Relaxed structures from a DFT study of the reaction SiH3Cl* → SiH2Cl* + H* on Si-terminated tetragonal MoSi2(112) precovered with 14.5 F per nm²

They can include metastable forms and reference structures, such as a clean host or a free molecule. Learned potentials proposed many of the starting structures, and made any amorphous part.

A slab (F18Mo24Si60), relaxed in rev-vdW-DF2 with the first 48 atoms held:
102
Lattice="12.8556 0 0 -3.222 9.6417 0 0 0 25" pbc="T T F"
Si 3.178 3.18 6
Si 9.606 3.18 6
Si -0.039 6.394 6
Si 6.389 6.394 6
Si 3.172 9.608 6
Si 9.6 9.608 6
Si 5.609 2.397 6.673
Si 12.036 2.397 6.673
Si 2.392 5.611 6.673
Si 8.82 5.611 6.673
Si -0.825 8.825 6.673
Si 5.603 8.825 6.673
Mo 1.581 1.583 7.321
Mo 8.009 1.583 7.321
Mo 4.793 4.797 7.321
Mo 11.22 4.797 7.321
Mo 1.576 8.011 7.321
Mo 8.004 8.011 7.321
Si 3.982 0.769 7.968
Si 10.41 0.769 7.968
Si 0.765 3.983 7.968
Si 7.193 3.983 7.968
Si 3.977 7.197 7.968
Si 10.404 7.197 7.968
Si 3.196 3.199 8.641
Si 9.624 3.199 8.641
Si -0.02 6.413 8.641
Si 6.407 6.413 8.641
Si 3.191 9.627 8.641
Si 9.619 9.627 8.641
Mo 5.597 2.385 9.289
Mo 12.024 2.385 9.289
Mo 2.38 5.599 9.289
Mo 8.808 5.599 9.289
Mo -0.836 8.813 9.289
Mo 5.591 8.813 9.289
Si 1.57 1.571 9.937
Si 7.997 1.571 9.937
Si 4.781 4.785 9.937
Si 11.209 4.785 9.937
Si 1.564 7.999 9.937
Si 7.992 7.999 9.937
Si 4 0.787 10.609
Si 10.428 0.787 10.609
Si 0.784 4.001 10.609
Si 7.212 4.001 10.609
Si 3.995 7.215 10.609
Si 10.423 7.215 10.609
Mo 3.191 3.183 11.216
Mo 9.594 3.179 11.222
Mo 6.392 6.388 11.224
Mo 3.172 9.602 11.222
Mo 9.591 9.614 11.223
Mo -0.013 6.417 11.311
Si 2.39 5.579 11.845
Si 5.539 2.358 11.915
Si 5.6 8.739 11.937
Si 11.967 2.352 12.033
Si -0.893 8.836 12.029
Si 8.749 5.541 12.063
Si 7.995 1.578 12.368
Si 1.602 1.62 12.466
Si 4.872 4.784 12.458
Si 11.213 4.808 12.491
Si 8.034 8.041 12.462
Si 1.636 8.07 12.564
Mo 4.016 0.833 13.181
Mo 0.844 4.022 13.166
Mo 4.018 7.159 13.172
Mo 10.413 7.238 13.219
Mo 10.342 0.798 13.261
Mo 7.165 3.907 13.264
Si -0.233 6.183 13.903
Si 2.743 2.714 14.344
Si 2.6 5.449 14.273
Si 2.908 9.312 14.306
Si 5.709 2.231 14.52
Si 5.693 5.86 14.541
Si 5.346 9.025 14.502
Si 8.797 9.094 14.494
Si 8.572 2.222 14.581
F -0.075 3.001 14.96
F 9.617 6.071 15.019
F -0.063 9.446 15.041
F 0.741 0.376 15.138
Si 11.276 2.261 15.088
Si 8.215 5.172 15.068
F 7.25 6.696 15.112
Si -1.472 8.575 15.069
F 3.534 4.202 15.216
F 0.387 6.771 15.328
F 10.522 3.701 15.373
F 2.312 2.229 15.822
F 2.477 8.938 15.828
F 8.554 8.589 16.002
F 5.518 2.319 16.114
F 5.348 5.582 16.091
F 5.535 8.747 16.077
F 8.427 2.027 16.174
F 11.414 1.675 16.563
F 8.185 4.837 16.616
F -1.554 8.144 16.59
